Relaxed structures: R-3m GaGeTe(0001) on F-43m InP(111)B

4 cells of GaGeTe(0001) on 4 of InP(111)B, with [2-1-10] along [10-1]; the film is strained by +2.7% and +2.7% in the plane and −1.3% along its normal. The learned potential PET-MAD placed the film on the substrate, for up to three pairs of terminations. DFT then relaxed up to 6 Å on each side of the interface, with the rest of the substrate held and the rest of the film rigid, and the same atoms of each slab alone.

The interface (16 Ga, 16 Ge, 28 In, 28 P and 16 Te atoms), relaxed in r2SCAN+rVV10:
104
Lattice="8.3241 0 0 -4.162 7.2089 0 0 0 57.6" pbc="T T F"
In 4.173 2.575 6.866
In -2.222 5.916 6.865
In 2.248 5.921 6.864
P 0.015 0.289 6.981
P -1.818 3.456 6.98
P 1.844 3.461 6.977
P 0.013 7.205 7.049
In 0.009 0.018 9.569
In -2.058 3.595 9.569
In 2.071 3.595 9.566
In 0.01 7.208 9.659
P 4.169 4.805 10.438
P 2.083 1.206 10.457
P 6.259 1.204 10.458
P 0.007 4.796 10.457
In 2.081 1.202 12.997
In 6.243 1.202 12.997
In 0 4.806 12.997
In 4.162 4.806 12.997
P 0 2.403 13.847
P 4.162 2.403 13.847
P -2.081 6.007 13.847
P 2.081 6.007 13.847
In 0 2.403 16.396
In 4.162 2.403 16.396
In -2.081 6.007 16.396
In 2.081 6.007 16.396
P 0 0 17.245
P 4.162 0 17.245
P -2.081 3.604 17.245
P 2.081 3.604 17.245
In 0 0 19.794
In 4.162 0 19.794
In -2.081 3.604 19.794
In 2.081 3.604 19.794
P 2.081 1.202 20.644
P 6.243 1.202 20.644
P 0 4.806 20.644
P 4.162 4.806 20.644
In 2.081 1.202 23.192
In 6.243 1.202 23.192
In 0 4.806 23.192
In 4.162 4.806 23.192
P 0.001 2.395 23.979
P -2.087 6.01 23.973
P 2.088 6.01 23.978
P 4.161 2.402 24.223
In -0.009 2.227 26.497
In -2.232 6.084 26.491
In 2.222 6.089 26.497
In 4.144 2.404 26.901
P -0.003 7.066 27.449
P -1.969 3.663 27.45
P 1.94 3.677 27.465
P 4.161 7.2 27.688
In -0.025 4.81 28.69
Te 2.079 1.18 30.993
Te 6.223 1.179 30.997
Te 4.15 4.767 30.992
Te -0.018 4.783 31.534
Ga -0.009 2.2 32.321
Ga 4.15 2.375 32.276
Ga -2.253 6.072 32.323
Ga 2.223 6.065 32.321
Ge 4.133 2.385 34.723
Ge -0.028 2.367 34.751
Ge -2.127 5.999 34.754
Ge 2.068 5.997 34.751
Ge 2.047 3.589 35.507
Ge 6.209 3.589 35.507
Ge -0.034 7.194 35.507
Ge 4.128 7.194 35.507
Ga 2.049 3.588 37.94
Ga 6.211 3.588 37.94
Ga -0.032 7.192 37.94
Ga 4.13 7.192 37.94
Te 2.049 1.185 39.152
Te 6.211 1.185 39.152
Te -0.032 4.789 39.152
Te 4.13 4.789 39.152
Te 2.044 3.59 42.695
Te 6.206 3.59 42.695
Te -0.037 7.195 42.695
Te 4.125 7.195 42.695
Ga 2.045 1.188 43.907
Ga 6.207 1.188 43.907
Ga -0.036 4.792 43.907
Ga 4.126 4.792 43.907
Ge 2.047 1.186 46.339
Ge 6.209 1.186 46.339
Ge -0.034 4.791 46.339
Ge 4.128 4.791 46.339
Ge -0.033 2.389 47.105
Ge 4.129 2.389 47.105
Ge -2.115 5.993 47.105
Ge 2.048 5.993 47.105
Ga -0.033 2.394 49.534
Ga 4.129 2.394 49.534
Ga -2.114 5.998 49.534
Ga 2.048 5.998 49.534
Te 2.049 3.596 50.735
Te 6.211 3.596 50.735
Te -0.032 7.2 50.735
Te 4.13 7.2 50.735

The strained slab of R-3m GaGeTe(0001) alone (16 Ga, 16 Ge and 16 Te atoms), relaxed in r2SCAN+rVV10:
48
Lattice="8.3241 0 0 -4.162 7.2089 0 0 0 33.6" pbc="T T F"
Te 2.068 1.17 6.988
Te 6.229 1.169 6.987
Te -0.013 4.775 6.987
Te 4.148 4.774 6.988
Ga -0.015 2.371 8.188
Ga 4.149 2.373 8.191
Ga -2.095 5.976 8.191
Ga 2.067 5.977 8.192
Ge -0.018 2.372 10.618
Ge 4.144 2.372 10.62
Ge -2.099 5.977 10.62
Ge 2.063 5.976 10.621
Ge 2.062 3.574 11.386
Ge 6.224 3.574 11.386
Ge -0.019 7.178 11.386
Ge 4.143 7.178 11.386
Ga 2.064 3.572 13.818
Ga 6.226 3.572 13.818
Ga -0.017 7.177 13.818
Ga 4.145 7.177 13.818
Te 2.064 1.169 15.031
Te 6.226 1.169 15.031
Te -0.017 4.774 15.031
Te 4.145 4.774 15.031
Te 2.059 3.575 18.573
Te 6.221 3.575 18.573
Te -0.022 7.179 18.573
Te 4.14 7.179 18.573
Ga 2.06 1.172 19.786
Ga 6.222 1.172 19.786
Ga -0.021 4.777 19.786
Ga 4.141 4.777 19.786
Ge 2.062 1.171 22.218
Ge 6.224 1.171 22.218
Ge -0.02 4.775 22.218
Ge 4.143 4.775 22.218
Ge -0.019 2.373 22.984
Ge 4.143 2.373 22.984
Ge -2.1 5.978 22.984
Ge 2.062 5.978 22.984
Ga -0.018 2.378 25.413
Ga 4.144 2.378 25.413
Ga -2.099 5.983 25.413
Ga 2.063 5.983 25.413
Te 2.064 3.58 26.613
Te 6.226 3.58 26.613
Te -0.017 7.185 26.613
Te 4.145 7.185 26.613

The interface (16 Ga, 16 Ge, 28 In, 28 P and 16 Te atoms), relaxed in r2SCAN+rVV10:
104
Lattice="8.3241 0 0 -4.162 7.2089 0 0 0 60.48" pbc="T T F"
P -2.079 6.01 7.437
In -2.077 3.839 9.005
In -3.952 7.098 9.011
In -0.203 7.091 9.012
P 6.247 1.202 9.594
In 2.088 3.614 9.896
P 2.087 1.191 10.186
P -0.014 4.817 10.185
P 4.189 4.822 10.186
In 6.242 1.203 12.375
In 2.081 1.203 12.711
In 0.002 4.806 12.711
In 4.161 4.806 12.712
P 0 2.403 13.471
P 4.162 2.403 13.471
P -2.081 6.007 13.471
P 2.081 6.007 13.471
In 0 2.403 16.02
In 4.162 2.403 16.02
In -2.081 6.007 16.02
In 2.081 6.007 16.02
P 0 0 16.869
P 4.162 0 16.869
P -2.081 3.604 16.869
P 2.081 3.604 16.869
In 0 0 19.418
In 4.162 0 19.418
In -2.081 3.604 19.418
In 2.081 3.604 19.418
P 2.081 1.202 20.268
P 6.243 1.202 20.268
P 0 4.806 20.268
P 4.162 4.806 20.268
In 2.081 1.202 22.816
In 6.243 1.202 22.816
In 0 4.806 22.816
In 4.162 4.806 22.816
P 0 2.403 23.666
P 4.162 2.403 23.666
P -2.081 6.007 23.666
P 2.081 6.007 23.666
In -0.01 2.384 26.214
In 4.151 2.408 26.221
In -2.105 6.021 26.214
In 2.091 6.022 26.214
P 8.318 0.001 27.044
P -2.063 3.621 27.069
P 2.044 3.624 27.07
P -0.007 7.183 27.069
In 8.313 0.001 29.595
In 4.146 0.425 29.582
In 2.435 3.394 29.582
In 5.863 3.399 29.581
P 2.009 1.173 30.663
P 6.291 1.169 30.658
P 4.146 4.875 30.662
Te -0.024 2.444 33.446
Te -2.069 5.999 33.442
Te 2.033 6.006 33.447
Te 4.138 2.416 33.463
Ga 8.308 0.009 34.591
Ga 4.141 0.022 34.657
Ga 2.066 3.612 34.656
Ga 6.213 3.61 34.656
Ge 4.12 0.022 37.087
Ge 8.285 0.02 37.051
Ge 2.04 3.626 37.086
Ge 6.201 3.626 37.087
Ge 2.034 1.226 37.831
Ge 6.197 1.226 37.831
Ge -0.046 4.83 37.831
Ge 4.116 4.83 37.831
Ga 2.037 1.225 40.263
Ga 6.199 1.225 40.263
Ga -0.044 4.829 40.263
Ga 4.118 4.829 40.263
Te -0.044 2.426 41.476
Te 4.118 2.426 41.476
Te -2.126 6.03 41.476
Te 2.037 6.03 41.476
Te 2.032 1.227 45.018
Te 6.194 1.227 45.018
Te -0.049 4.832 45.018
Te 4.113 4.832 45.018
Ga -0.049 2.429 46.231
Ga 4.113 2.429 46.231
Ga -2.13 6.033 46.231
Ga 2.032 6.033 46.231
Ge -0.047 2.427 48.663
Ge 4.115 2.427 48.663
Ge -2.128 6.032 48.663
Ge 2.034 6.032 48.663
Ge 4.116 0.026 49.429
Ge 8.278 0.026 49.429
Ge 2.035 3.63 49.429
Ge 6.197 3.63 49.429
Ga 4.117 0.03 51.858
Ga 8.279 0.03 51.858
Ga 2.036 3.635 51.858
Ga 6.198 3.635 51.858
Te 2.037 1.233 53.058
Te 6.199 1.233 53.058
Te -0.044 4.837 53.058
Te 4.118 4.837 53.058
